Relaxed structures: Pm-3m RuAl(100) on P-3m1 SrZn2P2(0001)

5 cells of RuAl(100) on 3 of SrZn2P2(0001), with [011] along [11-20]; the film is strained by +0.4% and −3.4% in the plane and +1.8% along its normal. The learned potential PET-MAD placed the film on the substrate, for up to three pairs of terminations. DFT then relaxed up to 6 Å on each side of the interface, with the rest of the substrate held and the rest of the film rigid, and the same atoms of each slab alone.

The interface (20 Al, 24 P, 20 Ru, 12 Sr and 24 Zn atoms), relaxed in r2SCAN+rVV10:
100
Lattice="4.0681 0 0 -2.034 10.5691 0 0 0 51.2" pbc="T T F"
Zn 2.032 1.176 6.565
Zn -0.002 4.699 6.565
Zn 2.032 8.222 6.565
P -0.003 2.349 6.913
P 2.031 5.872 6.913
P -0.003 9.395 6.913
Sr 4.066 0.001 8.979
Sr 2.032 3.524 8.979
Sr -0.002 7.047 8.979
P 2.033 1.174 10.914
P -0.001 4.697 10.914
P 2.033 8.22 10.914
Zn 0 2.349 11.578
Zn 2.034 5.872 11.578
Zn 0 9.395 11.578
Zn 2.034 1.174 13.421
Zn 0 4.697 13.421
Zn 2.034 8.22 13.421
P 0 2.349 14.088
P 2.034 5.872 14.088
P 0 9.395 14.088
Sr 0 0 16.039
Sr 2.034 3.523 16.039
Sr 0 7.046 16.039
P 2.034 1.174 17.99
P 0 4.697 17.99
P 2.034 8.22 17.99
Zn 0 2.349 18.657
Zn 2.034 5.872 18.657
Zn 0 9.395 18.657
Zn 2.034 1.174 20.5
Zn 0 4.697 20.5
Zn 2.034 8.22 20.5
P 0 2.349 21.167
P 2.034 5.872 21.167
P 0 9.395 21.167
Sr 0 0 23.118
Sr 2.034 3.523 23.118
Sr 0 7.046 23.118
P 2.034 1.174 25.069
P 0 4.697 25.069
P 2.034 8.22 25.069
Zn 0 2.349 25.736
Zn 2.034 5.872 25.736
Zn 0 9.395 25.736
Zn 2.034 1.174 27.579
Zn 0 4.697 27.579
Zn 2.034 8.22 27.579
P 0 9.351 28.209
P 0.001 2.356 28.259
P 2.034 5.911 28.276
Sr 2.033 10.466 30.011
Sr 2.037 3.664 30.137
Sr -0.001 7.061 30.521
P 2.032 1.094 31.737
P -0.006 5.109 32.838
P 2.032 7.601 32.807
Zn 0.001 9.591 32.827
Zn -0.003 1.176 32.998
Zn 2.025 3.097 33.054
Ru 2.029 5.401 34.009
Ru -0.003 7.344 33.979
Ru 2.033 9.412 34.327
Ru -0.007 3.349 34.414
Ru 2.03 1.037 34.451
Al -0.004 5.394 35.815
Al 2.032 7.378 35.787
Al -0.002 9.474 35.812
Al -0.004 1.078 35.882
Al 2.03 3.21 35.868
Ru 2.03 5.32 37.329
Ru -0.002 7.422 37.334
Ru 2.031 9.504 37.336
Ru 2.03 1.067 37.372
Ru -0.002 3.223 37.358
Al -0.003 1.079 38.862
Al 2.033 3.189 38.863
Al -0.002 5.309 38.865
Al 2.031 7.423 38.865
Al -0.004 9.54 38.862
Ru 2.032 1.08 40.376
Ru -0.002 3.194 40.376
Ru 2.032 5.308 40.376
Ru -0.002 7.422 40.376
Ru 2.032 9.536 40.376
Al -0.002 1.08 41.853
Al 2.032 3.193 41.853
Al -0.002 5.307 41.853
Al 2.032 7.421 41.853
Al -0.002 9.535 41.853
Ru 2.031 1.077 43.407
Ru -0.003 3.191 43.407
Ru 2.031 5.305 43.407
Ru -0.003 7.419 43.407
Ru 2.031 9.533 43.407
Al -0.002 1.08 44.718
Al 2.032 3.194 44.718
Al -0.002 5.308 44.718
Al 2.032 7.422 44.718
Al -0.002 9.536 44.718

The strained slab of Pm-3m RuAl(100) alone (20 Al and 20 Ru atoms), relaxed in r2SCAN+rVV10:
40
Lattice="4.0681 0 0 -2.034 10.5691 0 0 0 24" pbc="T T F"
Ru 1.783 1.106 6.857
Ru 0.233 3.241 6.859
Ru 1.964 5.38 6.879
Ru -0.177 7.383 6.87
Ru -1.792 9.543 6.857
Al -0.123 1.106 8.317
Al 2.147 3.238 8.322
Al -0.032 5.324 8.349
Al 1.949 7.446 8.345
Al 0.113 9.54 8.321
Ru 1.983 1.104 9.79
Ru 0.047 3.212 9.799
Ru 2.018 5.333 9.814
Ru -0.04 7.443 9.809
Ru 2.078 9.562 9.795
Al -0.025 1.1 11.316
Al 2.054 3.214 11.317
Al -0.009 5.328 11.323
Al 2.014 7.448 11.322
Al 0.019 9.563 11.315
Ru 2.031 1.103 12.815
Ru -0.003 3.217 12.815
Ru 2.031 5.331 12.815
Ru -0.003 7.444 12.815
Ru 2.031 9.558 12.815
Al -0.003 1.102 14.292
Al 2.031 3.216 14.292
Al -0.003 5.33 14.292
Al 2.031 7.444 14.292
Al -0.003 9.558 14.292
Ru 2.031 1.1 15.846
Ru -0.003 3.214 15.846
Ru 2.031 5.328 15.846
Ru -0.003 7.442 15.846
Ru 2.031 9.555 15.846
Al -0.002 1.103 17.157
Al 2.032 3.217 17.157
Al -0.002 5.331 17.157
Al 2.032 7.444 17.157
Al -0.002 9.558 17.157
